Relaxed structures from a DFT study of an O vacancy near the interface of amorphous HfO2 on amorphous In3GaZn2O8

They can include metastable forms and reference structures, such as a clean host or a free molecule. Learned potentials proposed many of the starting structures, and made any amorphous part.

A reaction's end (Ga10H2Hf40In30O159Zn20, charge +2), relaxed in r2SCAN:
261
Lattice="11 0 0 0 11 0 0 0 26.6804" pbc="T T T"
In 1.734 9.233 0.208
O 5.102 10.804 0.47
Ga 0.684 4.063 0.636
O 3.406 7.987 0.725
In 9.49 1.795 0.91
O 10.43 5.389 0.869
O 4.118 4.577 1.039
O 0.345 7.805 1.063
Zn 5.105 1.659 1.15
H 3.507 3.913 1.41
O 6.932 5.295 1.516
Zn 6.934 7.406 1.5
O 7.41 9.555 1.483
O 8.863 7.286 1.568
H 1.753 5.233 1.705
In 9.608 9.366 1.738
O 0.653 2.736 1.943
In 4.833 9.326 1.9
O 0.707 10.192 1.865
In 1.827 0.964 2.043
Zn 7.212 0.311 2.315
In 3.65 6.309 2.309
Ga 0.646 6.421 2.256
O 9.228 0.367 2.443
O 6.449 2.233 2.447
Zn 5.778 4.05 2.397
In 8.834 5.21 2.369
O 3.603 2.039 2.486
O 9.141 3.15 2.728
O 5.338 7.452 2.781
O 3.11 10.246 2.865
O 2.032 7.179 3.268
O 5.782 10.559 3.484
O 10.534 5.835 3.596
O 4.614 4.863 3.734
In 1.497 9.138 3.653
O 10.262 9.053 3.842
Zn 4.2 0.545 3.854
Zn 7.733 2.431 3.937
In 0.047 3.44 3.964
Zn 3.481 3.219 4.101
O 0.731 1.262 4.212
O 7.948 5.62 4.284
In 9.954 0.117 4.476
In 5.815 6.535 4.728
In 9.267 7.346 4.668
O 1.903 4.024 4.779
O 7.299 8.082 4.82
O 7.996 0.666 4.899
In 6.665 9.918 5.315
O 3.523 1.515 5.364
O 9.858 3.651 5.635
O 3.86 7.002 5.637
O 7.089 3.101 5.657
O 1.827 9.331 5.694
Ga 8.153 4.627 5.881
In 1.507 1.151 6.218
In 2.627 5.369 6.226
O 4.694 9.852 6.181
O 6.38 5.515 6.423
O 10.635 0.061 6.486
O 9.915 7.945 6.535
Ga 3.359 8.562 6.485
Ga 4.277 0.538 6.846
In 7.65 1.431 6.939
Zn 5.553 3.656 6.908
Zn 0.325 9.191 6.967
O 7.432 10.367 7.199
O 5.585 1.643 7.399
O 3.845 4.295 7.48
O 8.876 5.321 7.454
O 1.032 5.587 7.476
In 10.624 4.005 7.679
O 2.743 0.33 7.786
O 0.869 2.269 7.912
Ga 9.168 7.071 7.941
O 9.089 2.344 8.068
Zn 6.394 6.091 8.227
O 2.855 8.156 8.211
In 10.317 0.598 8.565
O 7.565 7.587 8.748
O 6.348 4.102 8.825
O 0.518 9.799 8.831
Zn 1.493 6.775 8.983
In 7.039 9.706 9.108
O 10.431 7.054 9.287
Zn 5.425 1.338 9.426
Zn 2.118 1.999 9.375
In 2.665 9.834 9.497
In 4.316 4.495 9.559
O 4.956 10.407 9.579
O 7.295 1.191 9.682
In 8.043 3.373 9.746
O 9.078 10.049 9.723
O 10.074 4.259 9.8
O 3.989 2.471 9.872
O 5.295 6.456 9.852
O 2.666 5.693 10.241
Ga 10.534 8.827 10.255
O 10.447 1.228 10.518
O 2.324 0.487 10.71
O 1.355 8.065 10.692
Ga 9.823 5.934 10.779
In 7.037 7.095 11.033
In 3.792 7.226 11.136
In 8.541 0.583 11.248
O 1.67 2.988 11.197
O 8.031 5.283 11.16
O 6.646 9.123 11.158
O 9.184 7.689 11.343
In 10.618 3.058 11.597
O 3.546 9.188 11.61
Ga 5.152 10.152 11.567
Zn 0.783 0.411 11.841
O 8.505 2.708 11.757
In 3.58 1.942 11.934
O 4.075 4.104 12.083
In 2.049 4.822 12.111
O 10.829 9.721 12.083
O 5.447 0.905 12.232
O 10.891 5.268 12.181
O 5.425 6.801 12.57
In 1.374 8.385 12.788
Zn 8.075 4.236 12.89
O 8.077 10.716 13.035
In 9.157 8.821 13.117
O 10.843 1.536 13.16
O 2.62 6.631 13.197
Ga 5.013 5.125 13.253
O 2.634 1.015 13.587
O 5.218 9.868 13.694
O 6.424 4.114 13.788
O 10.741 7.533 13.881
O 1.252 3.963 13.966
O 7.742 7.736 14.094
Zn 5.883 8.067 14.052
Hf 6.385 0.416 14.224
O 9.216 4.617 14.406
Hf 10.987 5.616 14.379
Zn 3.4 10.387 14.376
Zn 9.799 0.755 14.676
Hf 1.204 2.066 14.694
O 2.248 8.793 14.713
O 4.346 5.313 14.997
O 5.217 1.941 15.083
Hf 3.17 6.996 15.342
O 8.116 0.398 15.4
O 0.518 10.996 15.398
Zn 8.287 6.743 15.588
O 10.444 2.455 15.678
O 4.899 8.01 15.736
Hf 5.85 3.905 15.75
O 1.501 5.947 15.847
O 2.481 2.405 16.25
O 5.871 10.768 16.21
O 9.999 5.965 16.269
O 7.508 2.79 16.353
Hf 9.248 3.886 16.423
O 6.99 5.436 16.396
O 3.158 10.705 16.363
Hf 1.353 9.75 16.657
Hf 4.359 1.239 16.826
O 7.633 7.936 17.096
Hf 7.827 0.903 17.311
O 2.524 7.825 17.329
Hf 5.836 8.967 17.301
O 4.711 3.442 17.364
O 10.822 8.277 17.352
O 0.128 4.127 17.615
Hf 0.615 6.391 17.657
O 9.544 10.669 17.669
Hf 1.991 3.298 17.948
O 8.626 4.633 18.238
O 5.959 1.295 18.295
O 9.215 2.045 18.315
Hf 9.078 8.802 18.343
Hf 7.07 6.008 18.374
O 5.285 7.322 18.426
O 7.27 10.063 18.531
O 1.372 10.609 18.507
O 3.375 1.877 18.681
O 2.178 5.191 18.747
O 4.599 9.814 18.786
O 0.857 2.087 19.086
Hf 3.488 8.083 19.21
Hf 10.488 0.512 19.294
Hf 5.217 2.994 19.401
Hf 10.039 3.655 19.448
O 6.084 4.764 19.485
O 10.653 5.869 19.539
O 8.32 7.181 19.518
O 1.447 7.716 19.789
O 10.126 9.394 19.959
Hf 2.589 0.544 20.052
Hf 6.206 10.981 20.158
O 6.778 2.238 20.503
Hf 1.495 5.774 20.66
O 3.667 6.67 20.653
O 4.533 1.05 20.757
O 9.872 1.93 20.752
O 8.71 4.461 20.789
O 2.944 9.597 20.809
O 0.727 0.102 21.017
O 0.512 3.985 21.03
O 4.247 3.721 21.078
O 7.949 10.865 21.069
Hf 9.277 6.343 21.161
Hf 0.708 9.025 21.276
O 2.292 1.924 21.587
O 5.791 9.595 21.698
O 0.083 6.955 21.935
Hf 7.401 3.428 21.95
Hf 0.365 2.113 22.056
Hf 4.368 5.498 22.143
O 7.968 7.619 22.111
O 6.353 5.147 22.494
Hf 4.056 2.18 22.575
O 2.282 5.661 22.552
Hf 7.943 9.621 22.571
Hf 4.008 9.235 22.676
O 10.054 9.37 22.763
O 2.003 8.523 22.889
O 8.816 5.43 23.101
O 3.943 0.145 23.189
O 6.076 2.301 23.19
O 8.695 2.656 23.316
O 4.876 7.288 23.368
O 4.006 4.065 23.556
O 0.534 0.647 23.706
Hf 7.186 6.651 23.721
O 0.297 3.217 23.797
Hf 1.336 6.847 23.874
O 8.487 10.954 24.177
O 7.152 8.625 24.301
O 3.044 2.001 24.514
Hf 9.604 4.179 24.504
Hf 10.357 10.225 24.609
Hf 7.331 1.708 24.721
O 6.064 0.076 24.813
O 10.835 5.893 24.897
O 3.808 9.276 24.878
O 2.735 6.314 25.213
O 0.509 8.498 25.22
Hf 4.109 0.336 25.279
Hf 1.047 1.863 25.261
O 5.372 5.559 25.443
Hf 3.904 3.96 25.505
O 8.247 6.283 25.49
Hf 4.393 7.425 25.514
O 7.94 3.5 25.568
O 5.104 2.402 26.019
Hf 7.14 9.833 26.071
O 10.745 0.53 26.182
O 10.478 3.082 26.193
O 9.185 9.123 26.164
O 2.061 3.534 26.255
Zn 6.968 4.941 26.331
Hf 9.954 7.136 26.3
O 2.36 0.331 26.511
O 7.805 0.885 26.634
O 5.954 8.155 26.629

A reaction's end (Ga10H2Hf40In30O159Zn20, charge +2), relaxed in r2SCAN:
261
Lattice="11 0 0 0 11 0 0 0 26.6804" pbc="T T T"
O 5.926 8.289 0.001
In 1.677 9.324 0.215
O 4.158 5.628 0.419
O 5.075 10.983 0.511
Ga 0.666 3.952 0.637
O 3.365 8.21 0.74
In 9.554 1.754 0.917
O 10.812 5.475 1.035
Zn 5.076 1.839 1.128
O 0.231 7.993 1.099
O 6.953 5.25 1.449
Zn 6.924 7.333 1.395
O 7.482 9.595 1.447
O 8.868 7.214 1.507
In 9.604 9.397 1.748
H 2.52 4.494 1.848
In 4.876 9.418 1.876
O 0.624 2.662 1.956
O 0.735 10.273 1.952
In 1.913 0.979 2.077
Zn 7.214 0.366 2.242
In 3.739 6.461 2.215
In 8.824 5.229 2.387
Ga 0.442 6.669 2.357
O 9.234 0.396 2.484
O 3.648 2.057 2.544
O 6.489 2.247 2.488
Zn 5.9 4.065 2.501
H 2.19 4.592 2.522
O 9.172 3.195 2.736
O 5.418 7.55 2.79
O 3.167 10.271 2.942
O 2.01 7.135 3.148
O 5.845 10.602 3.482
O 4.606 4.909 3.607
O 10.443 5.954 3.689
In 1.55 9.155 3.655
O 10.264 9.034 3.841
Zn 4.273 0.596 3.885
Zn 7.783 2.408 3.967
In 0.029 3.383 3.997
Zn 3.496 3.262 4.099
O 0.733 1.29 4.27
O 7.864 5.619 4.263
In 9.983 0.091 4.504
O 1.891 4.094 4.705
In 5.794 6.563 4.718
In 9.216 7.382 4.747
O 7.276 8.089 4.927
O 8.044 0.68 4.952
In 6.673 9.956 5.322
O 3.534 1.557 5.388
O 9.826 3.673 5.636
O 3.824 7.008 5.593
O 7.07 3.102 5.664
O 1.817 9.28 5.691
Ga 8.106 4.645 5.875
In 2.598 5.382 6.229
O 4.686 9.865 6.166
In 1.516 1.168 6.253
O 6.331 5.52 6.418
O 10.66 0.052 6.513
Ga 3.367 8.563 6.487
O 9.898 7.993 6.586
Ga 4.277 0.545 6.857
Zn 5.528 3.654 6.916
In 7.641 1.448 6.973
Zn 0.349 9.189 7.002
O 7.41 10.384 7.22
O 5.575 1.653 7.421
O 8.855 5.353 7.431
O 3.818 4.303 7.475
O 1.004 5.599 7.473
In 10.594 4.018 7.688
O 2.74 0.313 7.786
O 0.868 2.294 7.924
Ga 9.153 7.088 7.969
O 9.092 2.357 8.082
Zn 6.378 6.098 8.225
O 2.851 8.156 8.207
In 10.311 0.598 8.577
O 6.339 4.112 8.822
O 7.546 7.587 8.766
O 0.524 9.805 8.86
Zn 1.484 6.774 8.993
In 7.03 9.704 9.12
O 10.427 7.054 9.301
Zn 5.417 1.338 9.448
Zn 2.098 2.018 9.401
In 2.67 9.832 9.512
In 4.306 4.5 9.562
O 4.952 10.409 9.586
O 7.293 1.21 9.688
O 9.072 10.053 9.725
In 8.026 3.382 9.765
O 10.055 4.27 9.804
O 3.98 2.478 9.874
O 5.28 6.459 9.858
O 2.653 5.688 10.24
Ga 10.532 8.83 10.269
O 10.443 1.235 10.524
O 2.322 0.495 10.712
O 1.357 8.059 10.7
Ga 9.812 5.939 10.793
In 7.022 7.094 11.047
O 1.659 2.991 11.205
O 8.018 5.284 11.172
In 3.776 7.221 11.151
O 6.64 9.124 11.166
In 8.537 0.588 11.255
O 9.175 7.693 11.347
In 10.608 3.062 11.612
O 3.543 9.191 11.609
Ga 5.149 10.153 11.584
Zn 0.784 0.414 11.846
O 8.498 2.711 11.769
In 3.581 1.946 11.941
O 4.069 4.107 12.085
In 2.043 4.822 12.117
O 10.827 9.723 12.083
O 5.447 0.912 12.229
O 10.884 5.267 12.185
O 5.417 6.8 12.576
In 1.371 8.388 12.796
Zn 8.063 4.237 12.905
O 8.073 10.713 13.036
In 9.153 8.823 13.122
O 10.838 1.531 13.161
O 2.621 6.632 13.188
Ga 5.005 5.125 13.263
O 2.63 1.011 13.581
O 5.219 9.873 13.691
O 6.411 4.108 13.797
O 10.737 7.535 13.879
O 1.248 3.963 13.968
O 7.739 7.72 14.08
Zn 5.884 8.071 14.055
Hf 6.386 0.422 14.233
O 9.215 4.613 14.408
Hf 10.985 5.619 14.383
Zn 3.4 10.39 14.382
Zn 9.805 0.745 14.685
Hf 1.203 2.062 14.695
O 2.253 8.793 14.709
O 4.338 5.314 15.003
O 5.213 1.94 15.089
Hf 3.173 7.004 15.348
O 8.117 0.398 15.401
O 0.529 10.992 15.396
Zn 8.284 6.737 15.583
O 10.444 2.446 15.673
O 4.905 8.015 15.734
Hf 5.839 3.904 15.765
O 1.502 5.954 15.837
O 2.484 2.382 16.245
O 5.874 10.768 16.207
O 10 5.965 16.265
O 7.503 2.792 16.352
Hf 9.252 3.879 16.422
O 6.982 5.439 16.393
O 3.168 10.695 16.366
Hf 1.359 9.754 16.67
Hf 4.365 1.231 16.837
O 7.644 7.943 17.08
Hf 7.837 0.909 17.314
O 2.536 7.827 17.322
O 10.833 8.28 17.343
Hf 5.848 8.968 17.3
O 4.684 3.436 17.367
O 0.147 4.125 17.596
Hf 0.618 6.389 17.652
O 9.561 10.678 17.657
Hf 2.015 3.297 17.937
O 8.64 4.638 18.226
O 5.967 1.298 18.297
O 9.234 2.057 18.292
Hf 9.086 8.81 18.329
Hf 7.079 6.008 18.369
O 5.3 7.319 18.418
O 7.287 10.07 18.521
O 1.385 10.619 18.513
O 3.384 1.866 18.695
O 2.194 5.189 18.728
O 4.623 9.808 18.786
O 0.879 2.104 19.09
Hf 3.503 8.073 19.206
Hf 10.512 0.523 19.28
Hf 5.216 2.987 19.423
Hf 10.06 3.661 19.435
O 6.088 4.75 19.451
O 10.666 5.862 19.523
O 8.335 7.189 19.5
O 1.454 7.713 19.766
O 10.134 9.41 19.942
Hf 2.613 0.557 20.09
Hf 6.218 10.982 20.16
O 6.795 2.24 20.502
Hf 1.509 5.769 20.635
O 3.667 6.649 20.637
O 9.89 1.931 20.728
O 4.551 1.049 20.781
O 8.725 4.47 20.764
O 2.953 9.586 20.786
O 0.74 0.114 21.018
O 0.519 3.98 21.031
O 4.286 3.7 21.122
O 7.957 10.852 21.073
Hf 9.265 6.354 21.16
Hf 0.713 9.033 21.241
O 2.318 1.921 21.651
O 5.806 9.589 21.69
Hf 7.427 3.446 21.93
O 0.085 6.955 21.914
Hf 0.372 2.13 22.055
O 7.961 7.604 22.104
Hf 4.383 5.515 22.176
O 6.384 5.163 22.424
O 2.268 5.639 22.517
Hf 7.913 9.566 22.544
Hf 4.096 2.183 22.647
Hf 4.008 9.185 22.656
O 10.067 9.361 22.741
O 1.982 8.547 22.866
O 8.829 5.413 23.088
O 3.969 0.108 23.192
O 6.136 2.32 23.214
O 8.791 2.643 23.25
O 4.812 7.323 23.296
O 4.024 4.079 23.606
O 0.588 0.635 23.709
O 0.368 3.21 23.823
Hf 7.171 6.595 23.806
Hf 1.327 6.854 23.805
O 8.49 10.913 24.169
O 7.128 8.619 24.314
Hf 9.639 4.208 24.476
O 3.169 1.953 24.63
Hf 10.387 10.203 24.561
Hf 7.457 1.7 24.653
O 6.057 0.192 24.888
O 10.897 5.876 24.922
O 3.787 9.206 24.881
O 5.692 5.78 25.108
O 2.765 6.274 25.056
O 0.525 8.493 25.21
Hf 4.075 0.172 25.275
Hf 1.113 1.841 25.252
O 8.002 3.495 25.489
O 8.355 6.253 25.497
Hf 3.816 4.233 25.573
Hf 4.402 7.343 25.626
Hf 7.194 9.862 26.038
O 9.203 9.12 26.113
O 10.781 0.515 26.163
O 10.474 3.089 26.201
O 2.103 3.512 26.343
Zn 6.71 4.623 26.328
Hf 9.968 7.156 26.26
O 5.257 3.082 26.352
O 2.356 0.351 26.534
O 7.868 0.913 26.615

A reaction's end (Ga10H2Hf40In30O159Zn20, charge +2), relaxed in r2SCAN:
261
Lattice="11 0 0 0 11 0 0 0 26.6804" pbc="T T T"
In 1.745 9.233 0.22
O 4.276 5.612 0.419
Ga 0.806 4.217 0.538
O 5.068 10.925 0.504
In 9.437 1.803 0.832
O 3.426 8.156 0.793
O 10.485 5.432 0.883
Zn 5.156 1.777 1.118
O 0.329 7.856 1.109
Zn 6.921 7.295 1.411
O 7.007 5.214 1.451
H 1.844 5.39 1.54
O 7.425 9.599 1.491
O 8.852 7.282 1.585
In 9.624 9.354 1.765
In 4.928 9.381 1.913
O 0.764 10.2 1.93
In 1.97 0.869 2.077
O 1.144 3.055 2.069
H 2.091 3.245 2.225
In 3.705 6.381 2.22
In 8.889 5.203 2.341
Ga 0.69 6.46 2.263
Zn 7.268 0.331 2.362
O 9.294 0.387 2.413
O 3.663 2.062 2.53
O 6.581 2.24 2.463
Zn 5.915 4.039 2.468
O 9.361 3.145 2.689
O 5.418 7.485 2.782
O 3.192 10.25 2.961
O 2.085 7.152 3.29
O 5.852 10.582 3.53
O 4.63 4.863 3.595
O 10.589 5.826 3.602
In 1.561 9.107 3.674
Zn 4.283 0.568 3.915
Zn 7.901 2.444 3.933
O 10.295 9.05 3.85
In 0.11 3.553 4.06
O 0.782 1.348 4.181
Zn 3.587 3.247 4.176
O 7.976 5.612 4.247
In 10.045 0.138 4.446
In 5.832 6.568 4.703
In 9.295 7.347 4.672
O 1.987 4.048 4.834
O 8.089 0.675 4.889
O 7.337 8.07 4.895
In 6.728 9.924 5.344
O 3.584 1.556 5.399
O 7.109 3.105 5.612
O 3.904 7.018 5.649
O 9.843 3.658 5.656
O 1.866 9.318 5.705
Ga 8.137 4.651 5.877
In 1.551 1.21 6.217
O 4.742 9.869 6.206
In 2.655 5.418 6.28
O 6.372 5.507 6.39
O 10.704 0.091 6.464
O 9.948 7.961 6.533
Ga 3.404 8.58 6.504
Ga 4.319 0.546 6.89
In 7.69 1.461 6.91
Zn 5.57 3.651 6.926
Zn 0.358 9.208 6.964
O 7.493 10.402 7.208
O 5.631 1.66 7.412
O 8.875 5.356 7.435
O 3.868 4.31 7.498
O 1.027 5.611 7.483
In 10.617 4.029 7.706
O 2.758 0.342 7.778
O 0.887 2.306 7.907
Ga 9.17 7.104 7.934
O 9.105 2.356 8.074
Zn 6.399 6.103 8.205
O 2.874 8.162 8.219
In 10.337 0.608 8.559
O 7.558 7.612 8.723
O 6.367 4.12 8.818
O 0.53 9.808 8.828
Zn 1.485 6.79 9
In 7.056 9.735 9.112
O 10.422 7.064 9.289
Zn 2.116 2.026 9.384
Zn 5.454 1.365 9.456
In 2.675 9.849 9.496
In 4.332 4.506 9.581
O 4.978 10.432 9.555
O 7.319 1.2 9.71
O 9.093 10.062 9.723
In 8.044 3.372 9.762
O 10.065 4.273 9.804
O 5.294 6.469 9.832
O 3.998 2.482 9.867
O 2.663 5.697 10.238
Ga 10.533 8.837 10.256
O 10.464 1.246 10.51
O 2.322 0.504 10.694
O 1.346 8.066 10.693
Ga 9.809 5.944 10.787
In 7.028 7.101 11.022
In 3.783 7.232 11.129
O 1.667 3.004 11.191
O 8.018 5.288 11.164
O 6.648 9.132 11.155
In 8.577 0.591 11.27
O 9.172 7.698 11.338
In 10.619 3.068 11.616
O 3.553 9.202 11.565
Ga 5.156 10.167 11.557
O 8.508 2.719 11.769
Zn 0.797 0.414 11.853
In 3.571 1.955 11.932
O 4.069 4.114 12.073
In 2.039 4.832 12.117
O 10.821 9.726 12.079
O 5.436 0.923 12.217
O 10.878 5.274 12.183
O 5.412 6.795 12.549
In 1.343 8.368 12.79
Zn 8.048 4.24 12.9
O 8.08 10.721 13.048
In 9.144 8.821 13.119
O 10.808 1.525 13.151
O 2.608 6.632 13.185
Ga 4.996 5.13 13.263
O 2.585 1.003 13.544
O 5.2 9.88 13.67
O 6.396 4.104 13.795
O 10.716 7.524 13.884
O 1.22 3.95 13.956
Zn 5.874 8.079 14.002
O 7.726 7.723 14.075
Hf 6.358 0.437 14.225
Zn 3.37 10.387 14.338
O 9.187 4.619 14.417
Hf 10.963 5.607 14.393
Zn 9.76 0.739 14.677
Hf 1.168 2.05 14.692
O 2.231 8.784 14.693
O 4.309 5.31 14.996
O 5.18 1.937 15.086
O 8.068 0.437 15.409
Hf 3.135 7.001 15.356
O 0.466 10.965 15.384
Zn 8.269 6.722 15.572
O 10.415 2.449 15.663
O 4.888 7.994 15.679
Hf 5.805 3.901 15.764
O 1.476 5.934 15.851
O 2.444 2.392 16.235
O 5.843 10.772 16.189
O 9.982 5.963 16.278
O 3.098 10.731 16.297
O 7.465 2.803 16.383
Hf 9.228 3.877 16.437
O 6.943 5.447 16.39
Hf 1.342 9.751 16.659
Hf 4.324 1.218 16.844
O 7.618 7.942 17.062
Hf 5.796 8.945 17.219
Hf 7.768 0.917 17.33
O 2.509 7.834 17.32
O 4.655 3.412 17.351
O 10.791 8.294 17.378
O 0.109 4.112 17.611
Hf 0.623 6.423 17.672
O 9.464 10.679 17.669
Hf 1.985 3.311 17.926
O 8.595 4.639 18.24
O 5.914 1.272 18.322
O 9.217 2.07 18.271
Hf 9.026 8.805 18.334
Hf 7.046 6.019 18.359
O 5.277 7.38 18.432
O 7.208 10.029 18.539
O 1.275 10.667 18.481
O 4.468 9.894 18.556
O 3.338 1.883 18.686
O 2.162 5.174 18.745
O 0.864 2.13 19.143
Hf 10.46 0.552 19.242
Hf 3.549 8.133 19.324
Hf 5.21 2.995 19.428
Hf 10.018 3.666 19.445
O 5.965 4.814 19.39
O 10.644 5.854 19.528
O 8.318 7.185 19.504
O 1.429 7.699 19.741
O 9.991 9.472 20.008
Hf 2.481 0.64 20.078
Hf 5.894 10.706 20.054
O 6.788 2.398 20.504
O 4.485 1.019 20.748
O 9.8 1.923 20.734
Hf 1.484 5.767 20.651
O 3.579 6.609 20.683
O 2.699 9.668 20.735
O 8.694 4.487 20.771
O 0.623 0.165 21.02
O 5.099 9.051 20.959
O 4.248 3.671 21.134
O 0.457 3.974 21.072
Hf 9.255 6.342 21.145
Hf 0.677 9.053 21.196
O 7.332 10.674 21.405
O 2.271 1.907 21.717
O 0.059 6.958 21.912
Hf 7.43 3.462 21.976
Hf 0.302 2.127 22.077
O 7.974 7.588 22.119
Hf 4.353 5.463 22.185
O 6.361 5.182 22.404
Hf 4.105 2.117 22.636
O 2.23 5.606 22.552
Hf 3.89 9.085 22.577
Hf 8.158 9.509 22.675
O 1.941 8.518 22.831
O 10.175 9.384 22.805
O 8.797 5.353 23.135
O 4.116 10.981 23.137
O 6.135 2.341 23.264
O 8.806 2.614 23.297
O 4.8 7.327 23.336
O 4.004 4.026 23.609
O 0.613 0.633 23.757
Hf 7.164 6.576 23.804
Hf 1.321 6.832 23.829
O 0.362 3.193 23.866
O 7.22 8.626 24.294
O 8.576 10.917 24.25
Hf 9.667 4.171 24.522
O 3.2 1.825 24.586
Hf 7.452 1.668 24.666
Hf 10.466 10.23 24.678
O 6.083 0.127 24.883
O 10.89 5.864 24.931
O 3.665 9.155 24.952
O 5.695 5.71 25.072
O 2.755 6.266 25.094
O 0.536 8.482 25.237
Hf 4.099 0.086 25.26
Hf 1.172 1.843 25.294
O 8.32 6.239 25.524
O 8.122 3.392 25.63
Hf 3.937 4.223 25.58
Hf 4.406 7.318 25.647
Hf 7.212 9.85 26.086
O 10.795 0.545 26.221
O 9.232 9.132 26.204
O 5.343 3.021 26.333
O 10.639 3.069 26.317
O 2.181 3.534 26.258
Zn 6.803 4.634 26.309
Hf 9.952 7.124 26.307
O 2.371 0.331 26.565
O 7.806 0.879 26.627
O 5.981 8.233 26.628
